Relaxed structures: Pm-3m K3AuO(110) on Fm-3m SrF2(110)

2 cells of K3AuO(110) on 3 of SrF2(110), with [1-10] along [1-1-2]; the film is strained by −3.6% and −3.6% in the plane and +2.9% along its normal. The learned potential PET-MAD placed the film on the substrate, for up to three pairs of terminations. DFT then relaxed up to 6 Å on each side of the interface, with the rest of the substrate held and the rest of the film rigid, and the same atoms of each slab alone.

The interface (12 Au, 54 F, 36 K, 12 O and 27 Sr atoms), relaxed in r2SCAN+rVV10:
141
Lattice="4.0827 5.7739 0 -8.1655 5.7739 0 0 0 53.76" pbc="T T F"
F -6.123 4.419 7.181
F -2.04 4.419 7.181
F 2.042 4.419 7.181
F -6.123 7.128 7.189
F -2.04 7.128 7.189
F 2.042 7.128 7.189
Sr 0 0 7.316
Sr -4.083 5.774 7.316
Sr 0 5.774 7.316
Sr -2.042 2.887 9.14
Sr 2.04 2.887 9.14
Sr -2.042 8.661 9.14
F 0.001 1.447 9.228
F -4.082 4.326 9.227
F 0.001 4.326 9.227
F -4.082 7.221 9.228
F 0.001 7.221 9.228
F -4.082 10.1 9.227
F -2.041 1.446 11.231
F -2.041 4.326 11.229
F 2.042 4.326 11.229
F -6.124 7.22 11.231
F -2.041 7.22 11.231
F -2.041 10.1 11.229
Sr -0.001 0 11.265
Sr -4.083 5.774 11.265
Sr -0.001 5.774 11.265
F 0 1.444 13.286
Sr -2.041 2.887 13.286
Sr 2.041 2.887 13.286
F -4.083 4.33 13.286
F 0 4.33 13.286
F -4.083 7.217 13.286
F 0 7.217 13.286
Sr -2.041 8.661 13.286
F -4.083 10.104 13.286
Sr 0 0 15.328
F -2.041 1.444 15.328
F -6.124 4.33 15.328
F -2.041 4.33 15.328
F 2.041 4.33 15.328
Sr -4.083 5.774 15.328
Sr 0 5.774 15.328
F -6.124 7.217 15.328
F -2.041 7.217 15.328
F 0 1.444 17.369
Sr -2.041 2.887 17.369
Sr 2.041 2.887 17.369
F -4.083 4.33 17.369
F 0 4.33 17.369
F -4.083 7.217 17.369
F 0 7.217 17.369
Sr -2.041 8.661 17.369
F -4.083 10.104 17.369
Sr 4.083 5.773 19.341
F -6.105 4.324 19.403
F -2.038 4.331 19.421
F 2.022 4.336 19.405
Sr -4.079 5.775 19.433
Sr -0.004 5.771 19.433
F -6.105 7.209 19.404
F -2.045 7.214 19.42
F 2.023 7.221 19.402
F -0.029 1.477 21.326
F -4.053 10.065 21.324
Sr -6.124 8.658 21.42
Sr -2.112 2.916 21.459
F -0.017 4.293 21.543
F -4.092 4.363 21.463
F -4.067 7.249 21.544
F 0.009 7.181 21.461
Sr -1.971 8.627 21.458
Sr -4.082 11.543 23.178
F 2.22 4.293 23.44
F -6.136 4.465 23.374
F 2.053 7.072 23.37
F -6.301 7.246 23.442
F -2.189 4.374 23.578
Sr 0.059 5.586 23.647
Sr -4.141 5.954 23.648
F -1.896 7.163 23.572
K -1.518 2.709 25.253
K -2.546 8.82 25.257
K -6.119 8.656 25.549
O 0.05 4.574 25.948
O -4.125 6.96 25.96
K -2.043 5.753 26.61
Au -4.078 11.535 26.6
Au 0.008 8.646 27.064
K 1.158 5.734 28.008
K -5.239 5.775 28.022
K -0.818 2.94 28.378
K -3.273 8.557 28.363
O -2.004 1.444 30.046
O -2.084 10.048 30.042
Au -2.049 5.743 30.148
Au -6.128 8.626 30.227
K -0.01 8.622 30.222
K -4.096 11.505 30.151
K -1.023 2.856 31.957
K -5.106 5.743 31.957
K 1.018 5.743 31.957
K -3.065 8.63 31.957
O -0.003 4.3 33.843
K -2.044 5.743 33.843
O -4.085 7.186 33.843
K -6.127 8.63 33.843
Au -0.003 8.63 33.843
Au -4.085 11.517 33.843
K -1.023 2.856 35.73
K -5.106 5.743 35.73
K 1.018 5.743 35.73
K -3.065 8.63 35.73
Au -2.044 5.743 37.616
O 2.039 7.187 37.616
Au -6.127 8.63 37.616
K -0.003 8.63 37.616
O -2.044 10.073 37.616
K -4.085 11.517 37.616
K -1.023 2.856 39.502
K -5.106 5.743 39.502
K 1.018 5.743 39.502
K -3.065 8.63 39.502
O -0.003 4.3 41.389
K -2.044 5.743 41.389
O -4.085 7.186 41.389
K -6.127 8.63 41.389
Au -0.003 8.63 41.389
Au -4.085 11.517 41.389
K -1.125 2.714 43.099
K -5.208 5.601 43.099
K 0.985 5.7 43.377
K -3.098 8.587 43.377
Au -2.184 5.559 44.832
Au -6.267 8.446 44.832
O -1.977 1.502 45.23
O -6.06 4.389 45.23
K -0.26 8.262 45.437
K -4.342 11.149 45.437
K -0.815 3.154 46.575
K -4.898 6.041 46.575

The strained slab of Pm-3m K3AuO(110) alone (12 Au, 36 K and 12 O atoms), relaxed in r2SCAN+rVV10:
60
Lattice="4.0827 5.7739 0 -8.1655 5.7739 0 0 0 35.84" pbc="T T F"
K 1.247 6.063 7.123
K -2.836 8.95 7.122
K -2.308 5.364 8.203
K -6.391 8.249 8.198
O 0.077 4.404 8.412
O -4.007 7.292 8.412
Au -0.143 8.427 8.847
Au -4.226 11.313 8.848
K -1.06 2.794 10.245
K -5.145 5.683 10.245
K 0.903 5.57 10.557
K -3.181 8.46 10.556
O 2.053 7.19 12.22
O -2.029 10.077 12.22
Au -2.078 5.68 12.325
Au -6.161 8.567 12.328
K -0.012 8.6 12.305
K -4.095 11.487 12.309
K -1.018 2.841 14.13
K -5.1 5.727 14.13
K 1.024 5.727 14.13
K -3.059 8.614 14.13
O 0.003 4.284 16.016
K -2.038 5.727 16.016
O -4.08 7.171 16.016
K -6.121 8.614 16.016
Au 0.003 8.614 16.016
Au -4.08 11.501 16.016
K -1.018 2.841 17.902
K -5.1 5.727 17.902
K 1.024 5.727 17.902
K -3.059 8.614 17.902
Au -2.038 5.727 19.789
O 2.044 7.171 19.789
Au -6.121 8.614 19.789
K 0.003 8.614 19.789
O -2.038 10.058 19.789
K -4.08 11.501 19.789
K -1.018 2.841 21.675
K -5.1 5.727 21.675
K 1.024 5.727 21.675
K -3.059 8.614 21.675
O 0.003 4.284 23.561
K -2.038 5.727 23.561
O -4.08 7.171 23.561
K -6.121 8.614 23.561
Au 0.003 8.614 23.561
Au -4.08 11.501 23.561
K -1.119 2.698 25.272
K -5.202 5.585 25.272
K 0.99 5.684 25.55
K -3.092 8.571 25.55
Au -2.178 5.543 27.005
Au -6.261 8.43 27.005
O -1.971 1.486 27.402
O -6.054 4.373 27.402
K -0.254 8.246 27.609
K -4.337 11.133 27.609
K -0.809 3.139 28.747
K -4.892 6.026 28.747
